Relaxed structures: P2/c ScNbO4(010) on P213 RuGe(100)

1 cell of ScNbO4(010) on 1 of RuGe(100), with [001] along [010]; the film is strained by +0.7% and −5.0% in the plane and +2.1% along its normal. The learned potential PET-MAD placed the film on the substrate, for up to three pairs of terminations. DFT then relaxed up to 6 Å on each side of the interface, with the rest of the substrate held and the rest of the film rigid, and the same atoms of each slab alone.

The interface (20 Ge, 8 Nb, 32 O, 20 Ru and 8 Sc atoms), relaxed in r2SCAN+rVV10:
88
Lattice="4.8428 0 0 0 4.8428 0 0 0 60.48" pbc="T T F"
Ge 0.853 3.149 6.973
Ru 1.576 0.739 7.072
Ge 3.991 0.745 7.698
Ru 3.17 3.103 7.957
Ru 0.627 4.194 9.277
Ge 1.654 1.68 9.363
Ge 3.212 4.062 10.225
Ru 4.229 1.804 10.385
Ru 1.807 0.633 11.616
Ge 0.792 3.213 11.8
Ge 4.051 0.792 12.637
Ru 3.042 3.042 12.808
Ru 0.621 4.222 14.05
Ge 1.629 1.629 14.221
Ge 3.213 4.051 15.059
Ru 4.222 1.8 15.23
Ru 1.8 0.621 16.472
Ge 0.792 3.213 16.643
Ge 4.051 0.792 17.48
Ru 3.042 3.042 17.651
Ru 0.621 4.222 18.893
Ge 1.629 1.629 19.064
Ge 3.213 4.051 19.902
Ru 4.222 1.8 20.073
Ru 1.8 0.621 21.315
Ge 0.792 3.213 21.486
Ge 4.051 0.792 22.323
Ru 3.042 3.042 22.494
Ru 0.621 4.222 23.736
Ge 1.629 1.629 23.907
Ge 3.212 4.061 24.755
Ru 4.222 1.796 24.908
Ru 1.799 0.631 26.141
Ge 0.762 3.222 26.314
Ge 4.033 0.802 27.209
Ru 3.014 3.073 27.257
Ru 0.719 4.235 28.528
Ge 1.591 1.713 28.894
Ge 3.253 4.111 29.509
Ru 3.983 1.714 29.624
O 4.552 1.386 31.651
O 1.429 3.864 31.771
Sc 3.004 2.644 32.238
Nb 0.576 0.216 32.851
O 2.09 1.324 33.387
O 3.872 3.995 33.393
O 4.503 1.33 34.532
O 1.448 4.028 34.572
Nb 2.986 0.249 35.077
Sc 0.558 2.664 35.78
O 2.216 1.516 36.223
O 3.753 3.827 36.226
O 4.635 1.51 37.497
O 1.328 3.824 37.496
Sc 2.98 2.668 37.933
Nb 0.557 0.245 38.648
O 2.091 1.315 39.172
O 3.872 4.017 39.173
O 4.512 1.316 40.33
O 1.449 4.018 40.329
Nb 2.978 0.246 40.853
Sc 0.557 2.668 41.57
O 2.214 1.512 42.005
O 3.748 3.824 42.006
O 4.635 1.51 43.287
O 1.328 3.824 43.286
Sc 2.98 2.668 43.724
Nb 0.557 0.245 44.439
O 2.091 1.315 44.962
O 3.872 4.017 44.963
O 4.512 1.316 46.121
O 1.449 4.018 46.119
Nb 2.978 0.246 46.644
Sc 0.557 2.668 47.36
O 2.214 1.512 47.795
O 3.748 3.824 47.797
O 4.627 1.51 49.05
O 1.335 3.825 49.047
Sc 2.98 2.667 49.518
Nb 0.557 0.244 50.184
O 2.06 1.326 50.746
O 3.9 4.008 50.745
O 4.467 1.344 51.871
O 1.492 3.991 51.866
Nb 2.978 0.247 52.479
Sc 0.557 2.669 52.944
O 2.03 1.401 53.577
O 3.924 3.931 53.575

The strained slab of P2/c ScNbO4(010) alone (8 Nb, 32 O and 8 Sc atoms), relaxed in r2SCAN+rVV10:
48
Lattice="4.8428 0 0 0 4.8428 0 0 0 35.84" pbc="T T F"
O 4.453 1.396 6.987
O 1.486 3.92 6.988
Sc 2.97 2.658 7.604
Nb 0.548 0.236 8.082
O 2.041 1.337 8.691
O 3.897 3.98 8.69
O 4.476 1.317 9.819
O 1.462 4.001 9.82
Nb 2.97 0.237 10.371
Sc 0.548 2.658 11.046
O 2.195 1.502 11.509
O 3.745 3.815 11.51
O 4.623 1.501 12.771
O 1.316 3.814 12.771
Sc 2.969 2.658 13.208
Nb 0.546 0.235 13.923
O 2.079 1.306 14.446
O 3.86 4.007 14.448
O 4.5 1.307 15.605
O 1.437 4.008 15.604
Nb 2.967 0.237 16.128
Sc 0.546 2.659 16.844
O 2.202 1.502 17.279
O 3.737 3.815 17.281
O 4.623 1.501 18.562
O 1.316 3.814 18.561
Sc 2.969 2.658 18.998
Nb 0.546 0.235 19.713
O 2.079 1.306 20.237
O 3.86 4.007 20.238
O 4.5 1.307 21.395
O 1.437 4.008 21.394
Nb 2.967 0.237 21.918
Sc 0.546 2.659 22.635
O 2.202 1.502 23.07
O 3.737 3.815 23.071
O 4.615 1.501 24.325
O 1.323 3.816 24.322
Sc 2.968 2.658 24.793
Nb 0.546 0.234 25.459
O 2.049 1.316 26.021
O 3.888 3.999 26.02
O 4.456 1.334 27.146
O 1.48 3.982 27.141
Nb 2.967 0.238 27.754
Sc 0.546 2.66 28.218
O 3.912 3.921 28.85
O 2.019 1.391 28.852
